Relaxed structures from a DFT study of CCHCHC adsorbed on Rh(111) precovered with 3.0 I per nm²

They can include metastable forms and reference structures, such as a clean host or a free molecule. Learned potentials proposed many of the starting structures, and made any amorphous part.

A slab (C4H2I3Rh64), relaxed in rev-vdW-DF2 with the first 32 atoms held:
73
Lattice="10.7803 0 0 -5.3901 9.336 0 0 0 22.5" pbc="T T F"
Rh 0 1.556 6
Rh 2.695 1.556 6
Rh 5.39 1.556 6
Rh 8.085 1.556 6
Rh -1.347 3.89 6
Rh 1.347 3.89 6
Rh 4.043 3.89 6
Rh 6.738 3.89 6
Rh -2.695 6.224 6
Rh 0 6.224 6
Rh 2.695 6.224 6
Rh 5.39 6.224 6
Rh -4.043 8.558 6
Rh -1.348 8.558 6
Rh 1.348 8.558 6
Rh 4.043 8.558 6
Rh 1.347 0.778 8.2
Rh 4.043 0.778 8.2
Rh 6.738 0.778 8.2
Rh 9.433 0.778 8.2
Rh 0 3.112 8.2
Rh 2.695 3.112 8.2
Rh 5.39 3.112 8.2
Rh 8.085 3.112 8.2
Rh -1.347 5.446 8.2
Rh 1.347 5.446 8.2
Rh 4.043 5.446 8.2
Rh 6.738 5.446 8.2
Rh -2.695 7.78 8.2
Rh 0 7.78 8.2
Rh 2.695 7.78 8.2
Rh 5.39 7.78 8.2
Rh 5.389 4.672 10.342
Rh 4.044 7.006 10.343
Rh 2.686 0.007 10.362
Rh 5.396 0.004 10.365
Rh 1.337 2.331 10.367
Rh 4.044 2.344 10.407
Rh 6.733 2.346 10.385
Rh 9.423 2.328 10.414
Rh -0.011 4.666 10.366
Rh 2.69 4.665 10.364
Rh 8.073 4.664 10.372
Rh -4.023 7.008 10.376
Rh -1.347 7.001 10.366
Rh 1.36 6.994 10.409
Rh 2.697 9.329 10.382
Rh 5.38 9.327 10.38
Rh 1.317 3.88 12.522
Rh -2.698 6.251 12.548
Rh -1.355 8.56 12.521
Rh -0.049 1.554 12.571
Rh 2.705 1.574 12.556
Rh 5.348 1.553 12.553
Rh 8.095 1.565 12.581
Rh -1.371 3.854 12.571
Rh 3.973 3.87 12.603
Rh 0.015 6.234 12.559
Rh 2.639 6.183 12.601
Rh 5.439 6.254 12.579
Rh -4.021 8.542 12.552
Rh 1.312 8.532 12.553
Rh 6.716 3.886 12.659
Rh 4.021 8.544 12.658
C 5.356 4.699 13.819
C 4.051 6.961 13.818
I 1.357 0.804 14.729
I 6.701 0.761 14.734
C 4.253 4.727 14.726
I -1.325 5.451 14.736
C 3.525 5.995 14.728
H 4.074 3.965 15.49
H 2.779 6.224 15.495

A slab (C4H2I3Rh64), relaxed in rev-vdW-DF2 with the first 32 atoms held:
73
Lattice="10.7803 0 0 -5.3901 9.336 0 0 0 22.5" pbc="T T F"
Rh 0 1.556 6
Rh 2.695 1.556 6
Rh 5.39 1.556 6
Rh 8.085 1.556 6
Rh -1.347 3.89 6
Rh 1.347 3.89 6
Rh 4.043 3.89 6
Rh 6.738 3.89 6
Rh -2.695 6.224 6
Rh 0 6.224 6
Rh 2.695 6.224 6
Rh 5.39 6.224 6
Rh -4.043 8.558 6
Rh -1.348 8.558 6
Rh 1.348 8.558 6
Rh 4.043 8.558 6
Rh 1.347 0.778 8.2
Rh 4.043 0.778 8.2
Rh 6.738 0.778 8.2
Rh 9.433 0.778 8.2
Rh 0 3.112 8.2
Rh 2.695 3.112 8.2
Rh 5.39 3.112 8.2
Rh 8.085 3.112 8.2
Rh -1.347 5.446 8.2
Rh 1.347 5.446 8.2
Rh 4.043 5.446 8.2
Rh 6.738 5.446 8.2
Rh -2.695 7.78 8.2
Rh 0 7.78 8.2
Rh 2.695 7.78 8.2
Rh 5.39 7.78 8.2
Rh 5.388 4.673 10.342
Rh 4.043 7.005 10.341
Rh 2.691 0.003 10.374
Rh 5.395 0.004 10.362
Rh 1.34 2.331 10.363
Rh 4.038 2.345 10.406
Rh 6.725 2.346 10.384
Rh 9.425 2.331 10.389
Rh -0.011 4.669 10.364
Rh 2.69 4.668 10.365
Rh 8.072 4.667 10.369
Rh -4.022 7.008 10.377
Rh -1.349 7.008 10.377
Rh 1.356 6.991 10.405
Rh 2.692 9.324 10.382
Rh 5.382 9.325 10.379
Rh 8.085 1.56 12.53
Rh 1.319 3.881 12.521
Rh -0.068 1.554 12.564
Rh 2.688 1.586 12.552
Rh 5.385 1.563 12.557
Rh -1.383 3.845 12.566
Rh 3.975 3.872 12.601
Rh -2.7 6.25 12.551
Rh 0.016 6.215 12.552
Rh 2.642 6.185 12.597
Rh 5.439 6.254 12.576
Rh -4.026 8.544 12.554
Rh -1.351 8.564 12.563
Rh 1.341 8.56 12.567
Rh 6.722 3.87 12.665
Rh 4.01 8.557 12.66
C 5.359 4.695 13.816
C 4.05 6.968 13.816
I 1.297 0.83 14.723
C 4.256 4.73 14.724
I -1.335 5.392 14.732
C 3.527 5.998 14.725
I 5.454 0.044 14.76
H 4.075 3.97 15.489
H 2.781 6.224 15.493

A slab (C4H2I3Rh64), relaxed in rev-vdW-DF2 with the first 32 atoms held:
73
Lattice="10.7803 0 0 -5.3901 9.336 0 0 0 22.5" pbc="T T F"
Rh 0 1.556 6
Rh 2.695 1.556 6
Rh 5.39 1.556 6
Rh 8.085 1.556 6
Rh -1.347 3.89 6
Rh 1.347 3.89 6
Rh 4.043 3.89 6
Rh 6.738 3.89 6
Rh -2.695 6.224 6
Rh 0 6.224 6
Rh 2.695 6.224 6
Rh 5.39 6.224 6
Rh -4.043 8.558 6
Rh -1.348 8.558 6
Rh 1.348 8.558 6
Rh 4.043 8.558 6
Rh 1.347 0.778 8.2
Rh 4.043 0.778 8.2
Rh 6.738 0.778 8.2
Rh 9.433 0.778 8.2
Rh 0 3.112 8.2
Rh 2.695 3.112 8.2
Rh 5.39 3.112 8.2
Rh 8.085 3.112 8.2
Rh -1.347 5.446 8.2
Rh 1.347 5.446 8.2
Rh 4.043 5.446 8.2
Rh 6.738 5.446 8.2
Rh -2.695 7.78 8.2
Rh 0 7.78 8.2
Rh 2.695 7.78 8.2
Rh 5.39 7.78 8.2
Rh 5.386 4.67 10.339
Rh -4.03 7.009 10.35
Rh 4.039 7.006 10.341
Rh 2.697 0.009 10.373
Rh 5.391 0.005 10.377
Rh 1.339 2.332 10.365
Rh 4.044 2.345 10.406
Rh 6.729 2.345 10.384
Rh 9.421 2.327 10.384
Rh -0.001 4.671 10.379
Rh 2.687 4.668 10.376
Rh 8.074 4.67 10.367
Rh -1.347 7.002 10.365
Rh 1.359 6.997 10.408
Rh 2.693 9.329 10.383
Rh 5.385 9.328 10.374
Rh -1.389 3.878 12.515
Rh -2.692 6.221 12.548
Rh 1.329 8.543 12.547
Rh -4.039 8.566 12.5
Rh -0.042 1.527 12.566
Rh 2.69 1.548 12.584
Rh 5.348 1.553 12.559
Rh 8.102 1.577 12.578
Rh 1.302 3.888 12.567
Rh 3.994 3.879 12.599
Rh 0 6.206 12.586
Rh 2.644 6.188 12.608
Rh 5.444 6.262 12.564
Rh -1.372 8.569 12.565
Rh 6.739 3.893 12.66
Rh 4.041 8.557 12.66
C 5.385 4.715 13.815
C 4.066 6.975 13.813
I 6.755 0.811 14.732
I 1.284 2.284 14.746
C 4.291 4.748 14.729
C 3.554 6.01 14.731
I -1.384 6.974 14.754
H 4.12 3.985 15.495
H 2.808 6.235 15.499

A slab (C4H2I3Rh64), relaxed in rev-vdW-DF2 with the first 32 atoms held:
73
Lattice="10.7803 0 0 -5.3901 9.336 0 0 0 22.5" pbc="T T F"
Rh 0 1.556 6
Rh 2.695 1.556 6
Rh 5.39 1.556 6
Rh 8.085 1.556 6
Rh -1.347 3.89 6
Rh 1.347 3.89 6
Rh 4.043 3.89 6
Rh 6.738 3.89 6
Rh -2.695 6.224 6
Rh 0 6.224 6
Rh 2.695 6.224 6
Rh 5.39 6.224 6
Rh -4.043 8.558 6
Rh -1.348 8.558 6
Rh 1.348 8.558 6
Rh 4.043 8.558 6
Rh 1.347 0.778 8.2
Rh 4.043 0.778 8.2
Rh 6.738 0.778 8.2
Rh 9.433 0.778 8.2
Rh 0 3.112 8.2
Rh 2.695 3.112 8.2
Rh 5.39 3.112 8.2
Rh 8.085 3.112 8.2
Rh -1.347 5.446 8.2
Rh 1.347 5.446 8.2
Rh 4.043 5.446 8.2
Rh 6.738 5.446 8.2
Rh -2.695 7.78 8.2
Rh 0 7.78 8.2
Rh 2.695 7.78 8.2
Rh 5.39 7.78 8.2
Rh 5.391 4.671 10.34
Rh 4.039 7.006 10.34
Rh 2.688 0.004 10.364
Rh 5.395 0.003 10.382
Rh 1.336 2.331 10.364
Rh 4.046 2.345 10.395
Rh 6.733 2.346 10.384
Rh 9.419 2.326 10.387
Rh -0.011 4.667 10.368
Rh 2.688 4.662 10.381
Rh 8.081 4.671 10.397
Rh -4.034 7.006 10.353
Rh -1.349 7.003 10.364
Rh 1.36 6.998 10.395
Rh 2.699 9.331 10.385
Rh 5.391 9.327 10.403
Rh 2.687 1.565 12.526
Rh 1.333 3.891 12.547
Rh -0.001 6.224 12.531
Rh -1.336 8.571 12.544
Rh -0.018 1.51 12.568
Rh 5.341 1.559 12.556
Rh 8.089 1.562 12.573
Rh -1.401 3.901 12.571
Rh 3.979 3.866 12.605
Rh -2.669 6.205 12.555
Rh 2.638 6.19 12.603
Rh 5.429 6.249 12.557
Rh 1.316 8.527 12.557
Rh -4.052 8.59 12.558
Rh 6.731 3.894 12.663
Rh 4.036 8.555 12.664
C 5.367 4.703 13.815
C 4.057 6.969 13.813
I 6.717 0.773 14.73
I 0.003 3.113 14.735
C 4.265 4.734 14.721
C 3.535 6.001 14.723
I -2.652 7.813 14.732
H 4.084 3.973 15.486
H 2.791 6.229 15.493
